Relaxed structures: C2/c Nb2O5(100) on Pnma LaRhO3(110)

2 cells of Nb2O5(100) on 1 of LaRhO3(110), with [001] along [001]; the film is strained by +0.0% and −0.6% in the plane and +0.2% along its normal. The learned potential PET-MAD placed the film on the substrate, for up to three pairs of terminations. DFT then relaxed up to 6 Å on each side of the interface, with the rest of the substrate held and the rest of the film rigid, and the same atoms of each slab alone.

The interface (20 La, 24 Nb, 120 O and 20 Rh atoms), relaxed in r2SCAN+rVV10:
184
Lattice="5.5137 0 0 0 9.7387 0 0 0 56" pbc="T T F"
O 1.539 5.68 7.621
Rh 0.21 6.913 7.617
O 0.368 8.795 7.786
La 5.509 3.323 8.006
O 4.051 1.091 8.226
O 1.341 1.518 8.213
O 3.324 3.775 8.266
La 2.811 8.91 8.405
O 4.046 6.736 8.506
Rh 0.072 0.422 9.243
Rh 2.7 5.397 9.219
O 1.062 4.32 9.899
La 2.741 2.343 10.095
O 2.105 7.171 10.198
O 1.748 0.129 10.427
O 5.099 2.085 10.413
O 4.41 8.938 10.456
La 5.365 6.788 10.687
O 3.853 4.762 10.863
Rh 0.015 3.713 11.568
Rh 2.739 8.556 11.569
O 1.68 2.713 12.258
La 0.083 0.633 12.44
O 0.537 5.375 12.615
O 3.834 7.25 12.722
O 1.078 8.216 12.72
O 3.294 0.352 12.826
La 2.84 5.094 13.002
O 4.436 3.012 13.18
Rh 2.757 2.023 13.878
Rh 0 6.893 13.878
O 1.078 1.034 14.576
La 2.674 8.691 14.755
O 2.22 3.695 14.93
O 4.436 5.569 15.036
O 1.679 6.535 15.035
O 4.977 8.41 15.141
La 5.431 3.414 15.316
O 3.834 1.332 15.495
Rh 0 0.343 16.193
Rh 2.757 5.212 16.193
O 1.679 9.093 16.891
La 0.083 7.011 17.069
O 0.537 2.014 17.245
O 1.078 4.855 17.35
O 3.834 3.889 17.351
O 3.294 6.73 17.456
La 2.84 1.734 17.631
O 4.436 9.39 17.81
Rh 0 3.532 18.508
Rh 2.757 8.401 18.508
O 1.078 7.412 19.206
La 2.674 5.33 19.384
O 2.22 0.334 19.559
O 4.436 2.209 19.666
O 1.679 3.175 19.664
O 4.977 5.05 19.771
La 5.431 0.053 19.946
O 3.834 7.71 20.125
Rh 2.757 1.852 20.823
Rh 0 6.721 20.823
O 1.679 5.732 21.521
La 0.083 3.65 21.699
O 0.537 8.392 21.874
O 3.834 0.529 21.981
O 1.078 1.495 21.979
O 3.294 3.369 22.086
La 2.84 8.112 22.261
O 4.436 6.03 22.44
Rh 0 0.172 23.137
Rh 2.757 5.041 23.137
O 1.078 4.052 23.835
La 2.674 1.97 24.014
O 2.22 6.712 24.189
O 4.436 8.587 24.296
O 1.679 9.553 24.294
O 4.977 1.657 24.428
La 5.412 6.424 24.586
O 3.825 4.35 24.732
Rh 5.483 3.355 25.433
Rh 2.754 8.239 25.446
O 1.617 2.345 26.141
La 0.1 0.238 26.381
O 1.035 7.775 26.474
O 0.41 4.986 26.594
O 3.84 6.952 26.648
O 3.268 0.032 26.721
La 2.729 4.864 26.783
O 4.359 2.808 27
Rh 2.781 1.758 27.71
Rh 0.014 6.609 27.824
O 1.275 0.699 28.485
O 2.196 3.519 28.71
O 1.778 6.289 28.739
La 2.845 8.344 28.7
O 5.295 8.372 28.685
O 4.111 1.073 29.105
La 5.346 3.277 29.084
O 4.47 5.523 29.383
Nb 0.036 0.078 30.002
Rh 2.571 5.013 30.065
O 1.599 8.854 30.794
O 0.594 1.728 30.918
O 0.902 4.34 31.044
O 4.272 8.902 31.009
O 3.552 3.535 31.099
O 3.113 6.545 31.552
Nb 4.87 5.444 31.732
Nb 2.09 2.537 31.887
O 0.314 6.792 32.118
Nb 2.824 8.447 32.232
O 2.736 0.917 32.26
O 4.548 4.545 33.421
O 1.694 3.231 33.569
O 4.197 8.919 33.649
O 1.655 8.328 33.718
O 0.668 1.039 34.858
O 3.457 1.552 34.945
O 3.439 6.434 34.926
O 0.709 5.931 34.974
Nb 4.726 9.725 35.243
Nb 4.745 4.916 35.279
Nb 1.979 2.502 35.359
Nb 1.982 7.42 35.366
O 0.126 3.382 36.098
O 2.904 4.067 36.106
O 0.135 8.252 36.152
O 2.908 8.95 36.178
O 4.606 0.927 37.235
O 1.852 1.641 37.235
O 4.606 5.796 37.235
O 1.852 6.511 37.235
Nb 5.485 2.47 38.047
Nb 5.485 7.339 38.047
Nb 2.736 0.117 38.053
Nb 2.736 4.987 38.053
O 4.022 3.43 38.441
O 1.271 4 38.43
O 4.022 8.299 38.441
O 1.271 8.87 38.43
O 3.201 0.786 39.779
O 0.428 1.787 39.778
O 3.201 5.655 39.779
O 0.428 6.656 39.778
O 2.373 3.433 41.125
O 5.134 4.011 41.113
O 2.373 8.303 41.125
O 5.134 8.88 41.113
Nb 3.672 0.1 41.505
Nb 0.906 2.454 41.501
Nb 3.672 4.969 41.505
Nb 0.906 7.323 41.501
O 1.784 0.924 42.318
O 4.547 1.64 42.32
O 1.784 5.794 42.318
O 4.547 6.509 42.32
O 0.741 3.362 43.414
O 3.501 4.076 43.414
O 0.741 8.231 43.414
O 3.501 8.946 43.414
Nb 1.617 0.032 44.218
Nb 4.376 2.536 44.223
Nb 1.617 4.902 44.218
Nb 4.376 7.406 44.223
O 0.157 0.997 44.627
O 2.912 1.573 44.619
O 0.157 5.866 44.627
O 2.912 6.442 44.619
O 4.829 3.2 45.962
O 2.069 4.233 45.956
O 4.829 8.07 45.962
O 2.069 9.103 45.956
Nb 2.167 4.803 47.748
Nb 2.167 9.672 47.748
O 3.615 1.153 47.778
O 0.853 1.386 47.775
Nb 4.921 2.638 47.757
O 3.615 6.022 47.778
O 0.853 6.255 47.775
Nb 4.921 7.507 47.757
O 3.364 3.557 48.551
O 0.615 3.847 48.56
O 3.364 8.427 48.551
O 0.615 8.717 48.56

The strained slab of C2/c Nb2O5(100) alone (24 Nb and 60 O atoms), relaxed in r2SCAN+rVV10:
84
Lattice="5.5137 0 0 0 9.7387 0 0 0 30.72" pbc="T T F"
O 3.506 3.836 6.615
O 0.753 4.229 6.617
O 3.552 8.765 6.594
O 0.798 9.04 6.605
O 0.499 1.722 7.301
O 3.265 6.345 7.301
Nb 4.686 0.242 7.4
Nb 1.933 2.941 7.399
Nb 4.691 5.101 7.394
Nb 1.928 7.802 7.406
O 3.254 1.47 7.526
O 0.498 6.592 7.533
O 2.022 3.516 9.199
O 4.78 4.525 9.194
O 2.091 8.395 9.2
O 4.845 9.387 9.194
O 1.22 1.3 10.537
O 3.974 1.868 10.527
O 1.218 6.17 10.528
O 3.978 6.737 10.536
Nb 5.263 0.326 10.92
Nb 2.507 2.842 10.92
Nb 5.262 5.198 10.916
Nb 2.509 7.714 10.924
O 0.636 3.663 11.736
O 3.397 4.37 11.739
O 0.641 8.529 11.736
O 3.402 9.244 11.739
O 5.113 1.224 12.832
O 2.359 1.939 12.832
O 5.113 6.093 12.832
O 2.359 6.808 12.832
Nb 0.478 2.767 13.645
Nb 0.478 7.636 13.645
Nb 3.243 0.414 13.651
Nb 3.243 5.284 13.651
O 4.529 3.727 14.038
O 1.779 4.298 14.028
O 4.529 8.596 14.038
O 1.779 9.167 14.028
O 3.708 1.083 15.377
O 0.936 2.084 15.376
O 3.708 5.952 15.377
O 0.936 6.953 15.376
O 2.881 3.73 16.722
O 0.127 4.308 16.71
O 2.881 8.6 16.722
O 0.127 9.177 16.71
Nb 4.179 0.397 17.102
Nb 1.413 2.751 17.099
Nb 4.179 5.266 17.102
Nb 1.413 7.62 17.099
O 2.292 1.222 17.916
O 5.054 1.937 17.918
O 2.292 6.091 17.916
O 5.054 6.806 17.918
O 1.248 3.659 19.012
O 4.008 4.373 19.012
O 1.248 8.528 19.012
O 4.008 9.243 19.012
Nb 2.124 0.329 19.816
Nb 4.883 2.834 19.821
Nb 2.124 5.199 19.816
Nb 4.883 7.703 19.821
O 0.664 1.294 20.224
O 3.42 1.87 20.216
O 0.664 6.163 20.224
O 3.42 6.739 20.216
O 5.336 3.497 21.559
O 2.576 4.53 21.554
O 5.336 8.367 21.559
O 2.576 9.4 21.554
Nb 2.674 0.231 23.345
Nb 2.674 5.1 23.345
O 4.122 1.45 23.375
O 1.36 1.683 23.372
Nb 5.428 2.935 23.354
O 4.122 6.319 23.375
O 1.36 6.552 23.372
Nb 5.428 7.804 23.354
O 3.871 3.854 24.149
O 3.871 8.724 24.149
O 1.122 4.144 24.158
O 1.122 9.014 24.158
